Relaxed point defects in BSe3Mo (P-3m1)

Each is one defect in a periodic cell, named by the atoms that it adds and removes. Nearby atoms may have rearranged, and its site needn't be the most stable one. Unless it was free, the lattice is the bulk crystal's, which may come from another functional.

One interstitial Mo atom (B18Mo19Se54, charge +2), loosely relaxed in r2SCAN+rVV10:
91
Lattice="9.8611 0 0 4.9305 8.5399 0 0 0 20.1384" pbc="T T T"
B 6.615 0.029 0.829
B 9.811 0.032 0.825
B 4.969 2.878 0.831
B 8.21 2.851 0.833
B 11.447 2.862 0.821
B 6.572 5.649 0.822
B 9.838 5.654 0.817
B 13.142 5.699 0.832
B 8.195 8.532 0.814
Se 3.277 1.939 1.659
Se 6.542 7.584 1.664
Se 9.885 7.578 1.659
Se 6.57 1.905 1.76
Se 9.849 1.903 1.756
Se 8.21 4.748 1.751
Se 4.93 4.755 1.752
Se 11.495 4.751 1.756
Se 13.147 7.601 1.751
Mo 3.3 0.018 3.233
Se 1.671 0.942 5.112
Se 4.894 0.93 5.134
Se 8.212 0.943 5.09
Se 3.285 3.795 5.105
Se 6.567 3.801 5.09
Se 9.864 3.8 5.081
Se 11.497 6.646 5.109
Se 4.937 6.651 5.105
Se 8.221 6.678 5.113
Mo 6.579 1.903 6.745
Mo 9.841 1.9 6.742
Mo 8.208 4.736 6.742
Mo 3.277 1.917 6.803
Mo 4.922 4.747 6.763
Mo 11.493 4.739 6.762
Mo 6.557 7.589 6.793
Mo 9.869 7.577 6.803
Mo 13.142 7.586 6.762
Se 1.62 0.964 8.44
Se 4.943 0.961 8.441
Se 8.214 0.961 8.421
Se 3.285 3.816 8.445
Se 6.585 3.794 8.417
Se 9.842 3.79 8.417
Se 4.922 6.642 8.443
Se 8.211 6.626 8.441
Se 11.515 6.634 8.447
Se 3.246 1.929 11.715
Se 6.533 1.931 11.718
Se 9.82 1.93 11.717
Se 4.892 4.776 11.715
Se 8.176 4.776 11.72
Se 11.464 4.774 11.715
Se 6.533 7.623 11.715
Se 9.818 7.624 11.717
Se 13.107 7.624 11.715
Mo 1.607 0.984 13.38
Mo 4.895 0.985 13.381
Mo 8.181 0.985 13.381
Mo 3.252 3.832 13.378
Mo 6.537 3.831 13.383
Mo 9.825 3.831 13.382
Mo 4.894 6.679 13.378
Mo 8.179 6.678 13.383
Mo 11.467 6.678 13.379
Se 3.245 1.929 15.038
Se 6.534 1.927 15.044
Se 9.82 1.927 15.042
Se 4.888 4.777 15.04
Se 8.174 4.775 15.044
Se 11.466 4.775 15.039
Se 6.53 7.622 15.043
Se 9.82 7.625 15.043
Se 13.106 7.622 15.04
Se 1.623 0.951 18.374
Se 4.919 0.951 18.375
Se 8.199 0.951 18.366
Se 3.272 3.794 18.384
Se 6.558 3.788 18.367
Se 9.839 3.791 18.365
Se 4.911 6.64 18.38
Se 8.2 6.638 18.372
Se 11.489 6.64 18.38
B 3.276 0.004 19.254
B 6.563 0.002 19.277
B 9.843 0.002 19.274
B 4.92 2.847 19.28
B 8.199 2.844 19.284
B 11.483 2.849 19.274
B 6.559 5.688 19.273
B 9.846 5.686 19.271
B 13.132 5.692 19.289

One interstitial Mo atom (B18Mo19Se54, charge -2), loosely relaxed in r2SCAN+rVV10:
91
Lattice="9.8611 0 0 4.9305 8.5399 0 0 0 20.1384" pbc="T T T"
Mo 1.544 0.938 0.386
B 1.901 2.963 0.664
B 8.215 8.321 0.744
B 4.931 2.848 0.844
B 9.846 5.691 0.793
B 9.356 0.083 0.894
B 8.214 2.836 0.854
B 6.589 5.711 0.874
B 13.119 5.659 0.863
B 11.544 8.524 0.851
Se 6.558 1.911 1.727
Se 4.946 4.746 1.743
Se 8.225 4.727 1.723
Se 11.445 4.68 1.672
Se 9.874 7.624 1.673
Se 3.345 2.11 1.899
Se 6.771 7.443 1.947
Se 13.043 7.437 1.918
Se 9.567 1.762 1.975
Se 1.639 0.924 5.146
Se 6.565 3.776 5.148
Se 4.908 0.927 5.154
Se 8.184 0.92 5.163
Se 3.268 3.781 5.156
Se 9.841 3.769 5.154
Se 4.908 6.616 5.159
Se 8.206 6.617 5.155
Se 11.479 6.613 5.162
Mo 3.267 1.887 6.819
Mo 6.549 1.88 6.82
Mo 9.842 1.861 6.813
Mo 4.912 4.708 6.82
Mo 8.198 4.729 6.819
Mo 11.485 4.709 6.824
Mo 6.555 7.56 6.814
Mo 9.833 7.564 6.823
Mo 13.12 7.569 6.819
Se 1.63 0.921 8.483
Se 4.908 0.929 8.489
Se 8.196 0.925 8.486
Se 3.27 3.774 8.493
Se 6.561 3.774 8.489
Se 9.839 3.761 8.483
Se 4.911 6.617 8.483
Se 8.196 6.623 8.49
Se 11.487 6.616 8.484
Se 3.313 1.912 11.677
Se 6.614 1.915 11.694
Se 9.889 1.921 11.702
Se 4.958 4.771 11.701
Se 8.253 4.762 11.693
Se 11.549 4.762 11.709
Se 6.614 7.616 11.696
Se 9.889 7.619 11.707
Se 13.182 7.614 11.696
Mo 1.692 0.979 13.368
Mo 4.948 0.994 13.364
Mo 8.254 0.957 13.37
Mo 3.33 3.779 13.366
Mo 6.61 3.814 13.356
Mo 9.898 3.826 13.366
Mo 4.965 6.687 13.364
Mo 8.254 6.654 13.364
Mo 11.554 6.677 13.37
Se 3.318 1.914 15.049
Se 6.611 1.925 15.029
Se 9.892 1.923 15.028
Se 4.965 4.773 15.024
Se 8.243 4.757 15.023
Se 11.551 4.764 15.029
Se 6.614 7.611 15.03
Se 9.887 7.62 15.027
Se 13.185 7.614 15.041
Se 1.821 1.019 18.046
Se 8.191 1.003 18.31
Se 9.88 3.8 18.347
Se 3.377 3.867 18.3
Se 8.206 6.599 18.299
Se 4.976 0.929 18.41
Se 6.583 3.824 18.426
Se 11.524 6.653 18.383
Se 4.902 6.724 18.489
B 1.754 2.882 19.101
B 8.24 8.499 19.15
B 6.628 0.023 19.299
B 8.242 2.844 19.302
B 4.941 2.852 19.298
B 3.302 5.701 19.315
B 6.562 5.736 19.33
B 9.861 5.699 19.252
B 9.551 0.006 19.446

One interstitial Mo atom (B18Mo19Se54, charge -4), loosely relaxed in r2SCAN+rVV10:
91
Lattice="9.8611 0 0 4.9305 8.5399 0 0 0 20.1384" pbc="T T T"
B 0.003 0.004 0.848
B 3.291 0.003 0.844
B 6.577 0.003 0.847
B 1.647 2.85 0.844
B 4.932 2.849 0.843
B 8.221 2.848 0.849
B 3.29 5.696 0.847
B 6.576 5.698 0.849
B 9.865 5.697 0.844
Se 3.292 1.903 1.753
Se 6.576 1.902 1.758
Se 9.868 1.902 1.76
Se 4.933 4.747 1.758
Se 11.509 4.748 1.755
Se 8.224 4.75 1.753
Se 6.579 7.598 1.76
Se 9.866 7.595 1.756
Se 13.154 7.596 1.758
Se 8.206 0.941 4.903
Se 1.67 0.964 4.944
Se 4.896 0.961 4.948
Se 3.28 3.762 4.946
Se 6.596 3.808 4.877
Se 9.842 3.8 4.883
Se 4.914 6.637 4.904
Se 8.212 6.627 4.885
Se 11.506 6.642 4.904
Mo 6.565 1.947 6.548
Mo 9.845 1.939 6.54
Mo 4.967 4.713 6.548
Mo 11.46 4.726 6.543
Mo 6.597 7.556 6.539
Mo 9.825 7.56 6.541
Mo 3.277 1.894 6.634
Mo 8.214 4.745 6.569
Mo 13.133 7.584 6.577
Se 8.211 0.972 8.212
Se 4.941 6.63 8.211
Se 11.49 6.635 8.215
Se 6.581 3.801 8.261
Se 9.862 3.795 8.255
Se 8.217 6.648 8.252
Se 1.5 0.873 8.402
Se 5.04 0.903 8.361
Se 3.296 3.912 8.352
Mo 3.272 1.893 9.539
Se 9.889 1.881 11.847
Se 6.569 7.624 11.845
Se 3.29 1.898 11.887
Se 6.556 1.897 11.861
Se 4.922 4.732 11.862
Se 11.522 4.741 11.857
Se 8.235 4.76 11.869
Se 9.868 7.614 11.853
Se 13.148 7.593 11.865
Mo 8.224 0.973 13.537
Mo 6.582 3.801 13.53
Mo 9.897 3.773 13.532
Mo 4.95 6.638 13.539
Mo 11.493 6.638 13.547
Mo 8.218 6.696 13.533
Mo 1.605 0.926 13.576
Mo 4.98 0.913 13.58
Mo 3.282 3.861 13.58
Se 3.292 1.903 15.197
Se 6.593 1.92 15.212
Se 9.845 1.901 15.222
Se 4.959 4.752 15.211
Se 8.232 4.756 15.169
Se 11.487 4.762 15.22
Se 6.565 7.579 15.222
Se 9.87 7.573 15.224
Se 13.149 7.595 15.189
Se 1.636 0.942 18.398
Se 4.925 0.943 18.396
Se 8.21 0.941 18.399
Se 3.281 3.791 18.395
Se 6.569 3.791 18.399
Se 9.851 3.789 18.398
Se 4.921 6.638 18.399
Se 8.209 6.635 18.398
Se 11.498 6.637 18.397
B 4.925 2.842 19.307
B 8.212 2.841 19.312
B 11.5 2.842 19.308
B 6.568 5.689 19.312
B 9.856 5.688 19.308
B 13.142 5.689 19.311
B 8.213 8.536 19.308
B 11.499 8.535 19.311
B 14.787 8.536 19.312

One interstitial Mo atom (B18Mo19Se54, charge +1, atomic moments summing to 0.9 μB), loosely relaxed in r2SCAN+rVV10:
91
Lattice="9.8611 0 0 4.9305 8.5399 0 0 0 20.1384" pbc="T T T"
B 6.613 0.031 0.831
B 9.81 0.029 0.827
B 4.965 2.879 0.832
B 8.209 2.854 0.837
B 11.455 2.864 0.822
B 6.565 5.655 0.825
B 9.841 5.662 0.82
B 13.139 5.701 0.836
B 8.194 8.535 0.825
Se 3.286 1.95 1.668
Se 6.521 7.576 1.673
Se 9.898 7.584 1.669
Se 6.571 1.908 1.762
Se 9.853 1.904 1.755
Se 4.928 4.753 1.756
Se 8.21 4.755 1.752
Se 11.491 4.751 1.753
Se 13.143 7.605 1.754
Mo 3.282 0.008 3.26
Se 1.671 0.944 5.129
Se 4.883 0.927 5.14
Se 8.208 0.947 5.086
Se 3.283 3.792 5.109
Se 6.565 3.803 5.086
Se 9.861 3.802 5.084
Se 4.935 6.653 5.109
Se 8.219 6.681 5.129
Se 11.491 6.65 5.113
Mo 6.572 1.905 6.746
Mo 9.838 1.903 6.747
Mo 8.206 4.736 6.747
Mo 3.275 1.92 6.817
Mo 4.922 4.748 6.763
Mo 11.495 4.744 6.764
Mo 6.551 7.586 6.804
Mo 9.867 7.58 6.817
Mo 13.139 7.592 6.764
Se 1.616 0.964 8.448
Se 8.209 0.961 8.42
Se 3.283 3.823 8.448
Se 6.581 3.797 8.418
Se 9.842 3.793 8.417
Se 4.912 6.641 8.448
Se 8.209 6.626 8.448
Se 11.517 6.635 8.449
Se 4.944 0.965 8.45
Se 3.251 1.924 11.704
Se 6.538 1.927 11.706
Se 9.825 1.926 11.705
Se 4.897 4.771 11.704
Se 8.181 4.772 11.707
Se 11.467 4.771 11.704
Se 6.538 7.62 11.704
Se 9.824 7.621 11.705
Se 13.113 7.62 11.703
Mo 1.612 0.98 13.367
Mo 4.9 0.982 13.368
Mo 8.186 0.981 13.368
Mo 3.256 3.827 13.365
Mo 6.543 3.826 13.37
Mo 9.829 3.827 13.369
Mo 4.9 6.674 13.366
Mo 8.186 6.674 13.368
Mo 11.473 6.675 13.367
Se 3.251 1.926 15.028
Se 6.54 1.923 15.034
Se 9.825 1.923 15.032
Se 4.893 4.773 15.027
Se 8.18 4.772 15.032
Se 11.471 4.772 15.027
Se 6.539 7.619 15.03
Se 9.824 7.622 15.031
Se 13.113 7.618 15.029
Se 1.619 0.949 18.378
Se 4.916 0.95 18.385
Se 8.198 0.956 18.364
Se 3.271 3.794 18.388
Se 6.558 3.789 18.365
Se 9.839 3.793 18.367
Se 4.909 6.641 18.383
Se 8.196 6.637 18.376
Se 11.487 6.642 18.384
B 3.269 0 19.277
B 6.565 0.006 19.284
B 9.837 0.004 19.281
B 4.922 2.85 19.286
B 8.2 2.847 19.289
B 11.482 2.849 19.279
B 6.556 5.686 19.28
B 9.843 5.689 19.277
B 13.131 5.693 19.295

One interstitial Mo atom (B18Mo19Se54, charge -1, atomic moments summing to 0.8 μB), loosely relaxed in r2SCAN+rVV10:
91
Lattice="9.8611 0 0 4.9305 8.5399 0 0 0 20.1384" pbc="T T T"
Mo 1.551 0.941 0.381
B 1.902 2.96 0.675
B 8.216 8.321 0.749
B 4.935 2.851 0.844
B 9.847 5.689 0.792
B 11.542 8.525 0.846
B 9.361 0.085 0.888
B 8.213 2.836 0.851
B 6.588 5.708 0.871
B 13.121 5.66 0.858
Se 6.56 1.91 1.726
Se 4.947 4.747 1.74
Se 8.225 4.727 1.721
Se 11.448 4.682 1.67
Se 9.877 7.622 1.672
Se 3.355 2.109 1.901
Se 6.767 7.442 1.942
Se 13.045 7.439 1.91
Se 9.57 1.764 1.968
Se 1.632 0.927 5.144
Se 6.559 3.775 5.15
Se 4.911 0.926 5.155
Se 8.187 0.92 5.161
Se 3.269 3.785 5.159
Se 9.846 3.772 5.15
Se 4.912 6.622 5.154
Se 8.209 6.615 5.157
Se 11.479 6.617 5.153
Mo 3.266 1.878 6.816
Mo 6.549 1.875 6.82
Mo 9.839 1.866 6.811
Mo 4.912 4.721 6.818
Mo 8.198 4.716 6.818
Mo 11.482 4.72 6.823
Mo 6.558 7.566 6.812
Mo 9.841 7.564 6.823
Mo 13.122 7.562 6.817
Se 1.628 0.926 8.475
Se 4.911 0.929 8.483
Se 8.2 0.924 8.48
Se 3.274 3.777 8.483
Se 6.556 3.775 8.483
Se 9.844 3.765 8.48
Se 4.916 6.626 8.481
Se 8.2 6.619 8.482
Se 11.49 6.622 8.487
Se 3.316 1.915 11.697
Se 6.608 1.914 11.705
Se 9.891 1.917 11.71
Se 4.96 4.766 11.707
Se 8.251 4.764 11.704
Se 11.539 4.761 11.711
Se 6.607 7.612 11.707
Se 9.889 7.613 11.712
Se 13.177 7.612 11.706
Mo 1.688 0.975 13.371
Mo 4.962 0.981 13.367
Mo 8.254 0.966 13.373
Mo 3.326 3.806 13.368
Mo 6.611 3.818 13.365
Mo 9.896 3.82 13.371
Mo 4.963 6.675 13.368
Mo 8.251 6.661 13.371
Mo 11.543 6.668 13.373
Se 3.323 1.918 15.037
Se 6.607 1.922 15.032
Se 9.894 1.919 15.033
Se 4.967 4.77 15.028
Se 8.245 4.759 15.03
Se 11.543 4.761 15.034
Se 6.607 7.61 15.032
Se 9.889 7.615 15.033
Se 13.18 7.611 15.039
Se 1.81 1.014 18.051
Se 8.189 1.003 18.307
Se 9.881 3.799 18.348
Se 3.375 3.863 18.302
Se 8.207 6.602 18.302
Se 4.973 0.934 18.406
Se 6.583 3.825 18.423
Se 11.521 6.652 18.379
Se 4.901 6.72 18.482
B 1.755 2.876 19.101
B 8.244 8.505 19.15
B 6.624 0.022 19.294
B 8.241 2.845 19.3
B 4.943 2.854 19.297
B 3.3 5.7 19.31
B 6.562 5.735 19.327
B 9.862 5.699 19.251
B 9.549 0.001 19.438

One interstitial Mo atom (B18Mo19Se54, charge -3, atomic moments summing to 0.9 μB), loosely relaxed in r2SCAN+rVV10:
91
Lattice="9.8611 0 0 4.9305 8.5399 0 0 0 20.1384" pbc="T T T"
B 0.005 0.004 0.841
B 3.292 0.005 0.838
B 6.578 0.003 0.84
B 8.223 2.849 0.841
B 1.649 2.85 0.838
B 4.935 2.85 0.838
B 3.291 5.696 0.84
B 6.578 5.698 0.842
B 9.866 5.697 0.837
Se 3.295 1.903 1.75
Se 8.226 4.75 1.748
Se 9.867 7.595 1.75
Se 13.154 7.595 1.75
Se 6.579 1.902 1.753
Se 9.87 1.902 1.752
Se 4.936 4.748 1.753
Se 11.51 4.749 1.75
Se 6.582 7.598 1.753
Se 8.208 0.936 4.933
Se 6.604 3.812 4.911
Se 9.852 3.797 4.944
Se 4.924 6.645 4.942
Se 1.665 0.959 4.99
Se 4.893 0.956 4.988
Se 3.275 3.762 4.981
Se 8.217 6.645 4.959
Se 11.492 6.645 4.953
Mo 6.574 1.945 6.575
Mo 9.826 1.906 6.595
Mo 4.971 4.72 6.575
Mo 8.212 4.744 6.619
Mo 11.477 4.746 6.605
Mo 6.566 7.562 6.604
Mo 9.85 7.573 6.617
Mo 13.128 7.58 6.619
Mo 3.273 1.888 6.66
Se 8.19 0.961 8.257
Se 6.573 3.8 8.29
Se 9.859 3.793 8.29
Se 3.31 3.901 8.345
Se 4.925 6.612 8.26
Se 8.209 6.641 8.3
Se 11.501 6.638 8.289
Se 1.425 0.852 8.413
Se 5.077 0.927 8.4
Mo 3.254 1.877 9.549
Se 6.559 1.896 11.828
Se 9.894 1.884 11.817
Se 4.92 4.736 11.826
Se 11.527 4.744 11.818
Se 8.236 4.76 11.824
Se 6.574 7.631 11.818
Se 9.872 7.619 11.818
Se 13.152 7.598 11.821
Se 3.285 1.888 11.9
Mo 8.226 0.972 13.494
Mo 6.587 3.806 13.486
Mo 9.891 3.787 13.489
Mo 3.288 3.862 13.548
Mo 4.95 6.644 13.493
Mo 11.499 6.643 13.498
Mo 8.224 6.683 13.489
Mo 1.605 0.93 13.557
Mo 4.985 0.92 13.55
Se 8.231 4.757 15.129
Se 13.152 7.597 15.145
Se 3.296 1.908 15.174
Se 6.602 1.926 15.175
Se 9.84 1.911 15.183
Se 4.966 4.758 15.172
Se 11.487 4.766 15.178
Se 6.57 7.571 15.181
Se 9.872 7.568 15.181
Se 1.635 0.941 18.393
Se 4.924 0.942 18.392
Se 8.209 0.939 18.394
Se 3.28 3.789 18.391
Se 6.568 3.79 18.394
Se 9.852 3.787 18.392
Se 4.921 6.635 18.395
Se 8.208 6.635 18.393
Se 11.498 6.635 18.391
B 4.925 2.842 19.304
B 8.212 2.84 19.306
B 11.5 2.841 19.303
B 6.568 5.688 19.307
B 9.856 5.687 19.302
B 13.142 5.687 19.306
B 8.212 8.535 19.304
B 11.498 8.533 19.305
B 14.786 8.534 19.307

One interstitial B atom (B19Mo18Se54, charge +3), relaxed in r2SCAN+rVV10:
91
Lattice="9.8611 0 0 4.9305 8.5399 0 0 0 20.1384" pbc="T T T"
B 0.004 0.004 0.848
B 3.293 0.006 0.848
B 6.581 0.004 0.847
B 1.65 2.852 0.848
B 4.938 2.853 0.85
B 8.224 2.851 0.847
B 3.292 5.7 0.848
B 6.58 5.699 0.847
B 9.866 5.698 0.844
Se 9.87 1.904 1.749
Se 8.225 4.75 1.747
Se 11.51 4.751 1.749
Se 6.581 7.599 1.749
Se 9.867 7.596 1.748
Se 3.295 1.905 1.751
Se 6.581 1.904 1.752
Se 4.938 4.751 1.752
Se 13.154 7.597 1.754
Se 4.917 0.949 5.192
Se 1.651 0.954 5.19
Se 8.212 0.961 5.185
Se 3.28 3.789 5.192
Se 6.566 3.791 5.168
Se 9.854 3.79 5.16
Se 4.94 6.632 5.185
Se 8.209 6.639 5.157
Se 11.479 6.629 5.179
Mo 3.283 1.898 6.837
Mo 8.209 4.74 6.845
Mo 11.467 4.711 6.849
Mo 9.812 7.575 6.848
Mo 13.135 7.583 6.833
Mo 6.553 1.926 6.856
Mo 9.866 1.929 6.853
Mo 4.946 4.713 6.857
Mo 6.605 7.578 6.852
Se 8.214 0.953 8.485
Se 6.591 3.805 8.522
Se 9.835 3.806 8.524
Se 4.933 6.639 8.487
Se 8.213 6.616 8.526
Se 11.49 6.636 8.493
Se 1.606 0.927 8.606
Se 4.967 0.914 8.62
Se 3.276 3.849 8.623
B 3.288 1.899 9.307
Se 3.292 1.903 11.582
Se 6.597 1.91 11.627
Se 9.843 1.909 11.624
Se 8.22 4.747 11.64
Se 4.951 4.761 11.626
Se 11.488 4.763 11.621
Se 6.573 7.571 11.623
Se 9.867 7.571 11.62
Se 13.151 7.596 11.629
Mo 4.945 0.947 13.254
Mo 1.643 0.95 13.251
Mo 8.225 0.96 13.292
Mo 3.29 3.815 13.255
Mo 6.579 3.802 13.294
Mo 9.871 3.803 13.292
Mo 4.94 6.649 13.291
Mo 11.511 6.65 13.29
Mo 8.226 6.652 13.291
Se 3.289 1.901 14.905
Se 6.563 1.895 14.948
Se 9.878 1.896 14.946
Se 4.92 4.741 14.949
Se 11.518 4.741 14.948
Se 6.578 7.608 14.945
Se 9.863 7.608 14.949
Se 8.219 4.748 14.959
Se 13.146 7.591 14.957
Se 1.636 0.944 18.396
Se 4.925 0.946 18.395
Se 8.211 0.943 18.396
Se 3.283 3.791 18.395
Se 6.567 3.79 18.397
Se 9.855 3.789 18.396
Se 4.923 6.637 18.397
Se 8.21 6.639 18.396
Se 11.497 6.637 18.393
B 3.283 0 19.297
B 1.642 2.842 19.297
B 4.924 2.842 19.3
B 8.212 2.842 19.297
B 6.568 5.69 19.297
B 9.855 5.689 19.294
B 13.142 5.689 19.298
B 11.498 8.536 19.298
B 14.787 8.536 19.298

One interstitial B atom (B19Mo18Se54, charge -1), loosely relaxed in r2SCAN+rVV10:
91
Lattice="9.8611 0 0 4.9305 8.5399 0 0 0 20.1384" pbc="T T T"
B 0.062 0.093 0.593
B 3.126 0.149 0.593
B 6.535 0.051 0.677
B 4.868 2.892 0.687
B 8.207 2.87 0.679
B 11.467 2.95 0.686
B 9.812 5.777 0.72
B 13.117 5.776 0.718
B 6.539 5.76 0.979
B 6.53 8.13 1.086
Se 6.543 1.945 1.586
Se 3.238 1.976 1.567
Se 9.855 1.955 1.578
Se 4.846 4.729 1.641
Se 8.236 4.698 1.629
Se 11.466 4.841 1.611
Se 9.755 7.695 1.562
Se 13.172 7.685 1.562
Se 6.638 7.03 2.674
Se 1.691 0.88 5.232
Se 4.981 0.883 5.235
Se 8.261 0.882 5.235
Se 3.328 3.732 5.235
Se 6.622 3.743 5.238
Se 9.908 3.731 5.232
Se 11.549 6.586 5.241
Se 4.933 6.571 5.289
Se 8.303 6.567 5.293
Mo 3.33 1.827 6.899
Mo 6.618 1.837 6.902
Mo 9.903 1.829 6.897
Mo 4.964 4.672 6.918
Mo 8.269 4.671 6.918
Mo 11.544 4.678 6.901
Mo 6.612 7.517 6.907
Mo 9.913 7.533 6.926
Mo 13.174 7.531 6.93
Se 1.69 0.885 8.561
Se 4.98 0.901 8.568
Se 8.267 0.899 8.571
Se 3.323 3.728 8.565
Se 6.619 3.734 8.57
Se 9.912 3.726 8.567
Se 4.972 6.581 8.579
Se 8.264 6.581 8.577
Se 11.547 6.573 8.583
Se 3.299 1.912 11.725
Se 6.584 1.913 11.724
Se 9.871 1.913 11.722
Se 4.941 4.759 11.721
Se 8.23 4.762 11.722
Se 11.516 4.759 11.725
Se 6.585 7.608 11.723
Se 9.873 7.608 11.728
Se 13.159 7.606 11.727
Mo 1.656 0.97 13.383
Mo 4.944 0.969 13.385
Mo 8.231 0.969 13.382
Mo 3.303 3.818 13.381
Mo 6.588 3.818 13.377
Mo 9.872 3.817 13.381
Mo 4.949 6.663 13.382
Mo 8.232 6.663 13.383
Mo 11.52 6.662 13.386
Se 3.298 1.92 15.037
Se 6.585 1.924 15.037
Se 9.868 1.92 15.037
Se 4.942 4.762 15.041
Se 8.222 4.763 15.04
Se 11.515 4.76 15.04
Se 6.584 7.611 15.044
Se 9.869 7.609 15.045
Se 13.16 7.609 15.045
Se 1.593 1.081 18.165
Se 4.926 1.063 18.175
Se 8.136 1.052 18.172
Se 3.252 3.891 18.247
Se 9.807 3.89 18.249
Se 4.911 6.724 18.306
Se 8.151 6.741 18.307
Se 11.459 6.713 18.26
Se 6.537 3.976 18.382
B 6.529 0.088 19.132
B 9.785 0.146 19.068
B 3.27 0.159 19.068
B 8.176 2.913 19.15
B 11.461 2.944 19.139
B 4.895 2.931 19.152
B 9.808 5.778 19.179
B 13.113 5.777 19.177
B 6.538 5.9 19.384

One interstitial Se atom (B18Mo18Se55, charge +2), loosely relaxed in r2SCAN+rVV10:
91
Lattice="9.8611 0 0 4.9305 8.5399 0 0 0 20.1384" pbc="T T T"
B 0.006 0.005 0.86
B 3.291 0.005 0.861
B 6.582 0.004 0.861
B 1.648 2.85 0.861
B 4.937 2.852 0.871
B 8.226 2.851 0.86
B 3.294 5.7 0.861
B 6.581 5.701 0.86
B 9.867 5.698 0.853
Se 3.293 1.903 1.772
Se 6.585 1.903 1.771
Se 9.869 1.903 1.769
Se 4.939 4.755 1.772
Se 8.226 4.751 1.76
Se 11.512 4.751 1.761
Se 6.581 7.599 1.769
Se 9.869 7.596 1.761
Se 13.157 7.598 1.77
Se 9.852 3.893 5.017
Se 8.294 6.586 5.012
Se 11.427 6.595 4.998
Se 4.931 0.93 5.135
Se 1.734 1.008 5.082
Se 8.132 1.024 5.087
Se 3.274 3.806 5.129
Se 6.573 3.795 5.105
Se 4.949 6.531 5.089
Mo 3.314 1.916 6.785
Mo 6.534 1.927 6.786
Mo 9.863 2.25 6.792
Mo 4.934 4.688 6.787
Mo 8.244 4.762 6.791
Mo 11.443 4.787 6.79
Mo 6.886 7.416 6.793
Mo 12.811 7.398 6.793
Mo 9.864 7.509 6.79
Se 14.774 8.528 6.819
Se 4.931 0.931 8.439
Se 3.275 3.804 8.445
Se 1.75 1.018 8.513
Se 8.117 1.041 8.512
Se 6.57 3.794 8.473
Se 4.953 6.509 8.51
Se 9.854 3.898 8.564
Se 8.3 6.584 8.569
Se 11.422 6.593 8.585
Se 3.29 1.899 11.675
Se 6.576 1.898 11.677
Se 9.865 1.896 11.679
Se 4.933 4.745 11.677
Se 8.218 4.744 11.688
Se 11.506 4.745 11.686
Se 6.575 7.594 11.679
Se 9.862 7.593 11.686
Se 13.153 7.593 11.68
Mo 1.653 0.955 13.341
Mo 4.937 0.955 13.341
Mo 8.224 0.956 13.341
Mo 3.294 3.799 13.341
Mo 6.579 3.799 13.343
Mo 9.868 3.799 13.342
Mo 4.939 6.645 13.341
Mo 8.223 6.647 13.342
Mo 11.514 6.649 13.342
Se 3.29 1.9 15.007
Se 6.575 1.898 15.008
Se 9.865 1.898 15.005
Se 4.931 4.744 15.008
Se 8.22 4.746 15.005
Se 11.507 4.746 15.002
Se 6.576 7.594 15.004
Se 9.863 7.592 15.003
Se 13.152 7.593 15.003
Se 1.638 0.944 18.407
Se 4.925 0.946 18.413
Se 8.212 0.944 18.408
Se 3.284 3.79 18.413
Se 6.568 3.79 18.412
Se 9.856 3.789 18.409
Se 4.925 6.638 18.408
Se 8.211 6.638 18.409
Se 11.502 6.638 18.409
B 1.642 2.841 19.316
B 4.927 2.843 19.322
B 8.214 2.841 19.315
B 3.287 5.69 19.316
B 6.569 5.691 19.316
B 9.858 5.69 19.31
B 8.213 8.539 19.316
B 11.503 8.538 19.316
B 14.788 8.537 19.316

One interstitial Se atom (B18Mo18Se55, charge -2), relaxed in r2SCAN+rVV10:
91
Lattice="9.8611 0 0 4.9305 8.5399 0 0 0 20.1384" pbc="T T T"
B 0.005 0.004 0.832
B 3.292 0.004 0.832
B 6.577 0.003 0.831
B 1.648 2.852 0.831
B 4.935 2.851 0.835
B 8.222 2.851 0.831
B 3.29 5.697 0.831
B 6.579 5.697 0.831
B 9.865 5.697 0.827
Se 3.293 1.903 1.741
Se 6.581 1.903 1.74
Se 9.868 1.905 1.738
Se 4.937 4.75 1.741
Se 8.226 4.75 1.737
Se 11.509 4.751 1.738
Se 6.582 7.596 1.738
Se 9.867 7.594 1.739
Se 13.153 7.596 1.739
Se 1.637 0.944 4.832
Se 4.928 0.924 4.824
Se 8.219 0.944 4.835
Se 3.264 3.806 4.825
Se 6.595 3.808 4.821
Se 4.928 6.647 4.836
Se 9.858 3.807 4.87
Se 8.229 6.634 4.871
Se 11.479 6.628 4.875
Mo 6.551 1.908 6.448
Mo 4.929 4.718 6.448
Mo 3.298 1.903 6.451
Mo 9.856 1.888 6.498
Mo 8.209 4.736 6.531
Mo 11.5 4.731 6.534
Mo 6.565 7.589 6.498
Mo 9.849 7.593 6.535
Mo 13.14 7.585 6.499
Se 1.677 0.967 8.136
Se 8.184 0.961 8.139
Se 4.925 6.611 8.143
Se 4.931 0.975 8.166
Se 3.308 3.784 8.164
Se 6.55 3.784 8.161
Se 9.858 3.775 8.194
Se 8.2 6.648 8.195
Se 11.512 6.646 8.193
Se -0.001 -0.001 10.067
Se 3.279 1.893 11.943
Se 6.591 1.89 11.941
Se 4.933 4.763 11.941
Se 9.865 1.927 11.994
Se 8.241 4.756 11.977
Se 11.481 4.753 11.973
Se 6.607 7.576 11.998
Se 9.859 7.564 11.971
Se 13.113 7.57 12.001
Mo 4.941 0.945 13.6
Mo 8.226 0.949 13.637
Mo 1.651 0.953 13.637
Mo 3.29 3.808 13.601
Mo 6.582 3.802 13.604
Mo 4.934 6.65 13.637
Mo 9.862 3.819 13.688
Mo 8.239 6.631 13.688
Mo 11.492 6.635 13.685
Se 3.312 1.911 15.26
Se 6.561 1.905 15.264
Se 9.862 1.891 15.302
Se 4.932 4.731 15.265
Se 8.195 4.73 15.314
Se 11.527 4.731 15.311
Se 6.57 7.593 15.302
Se 9.863 7.615 15.312
Se 13.153 7.593 15.304
Se 1.638 0.943 18.396
Se 4.923 0.944 18.396
Se 8.208 0.942 18.396
Se 3.282 3.787 18.396
Se 6.565 3.788 18.395
Se 9.853 3.788 18.392
Se 4.923 6.633 18.396
Se 8.21 6.636 18.393
Se 11.498 6.635 18.391
B 4.925 2.841 19.306
B 8.212 2.841 19.302
B 11.5 2.842 19.302
B 6.569 5.687 19.302
B 9.856 5.688 19.298
B 13.142 5.687 19.302
B 8.213 8.535 19.303
B 11.498 8.534 19.302
B 14.786 8.534 19.302
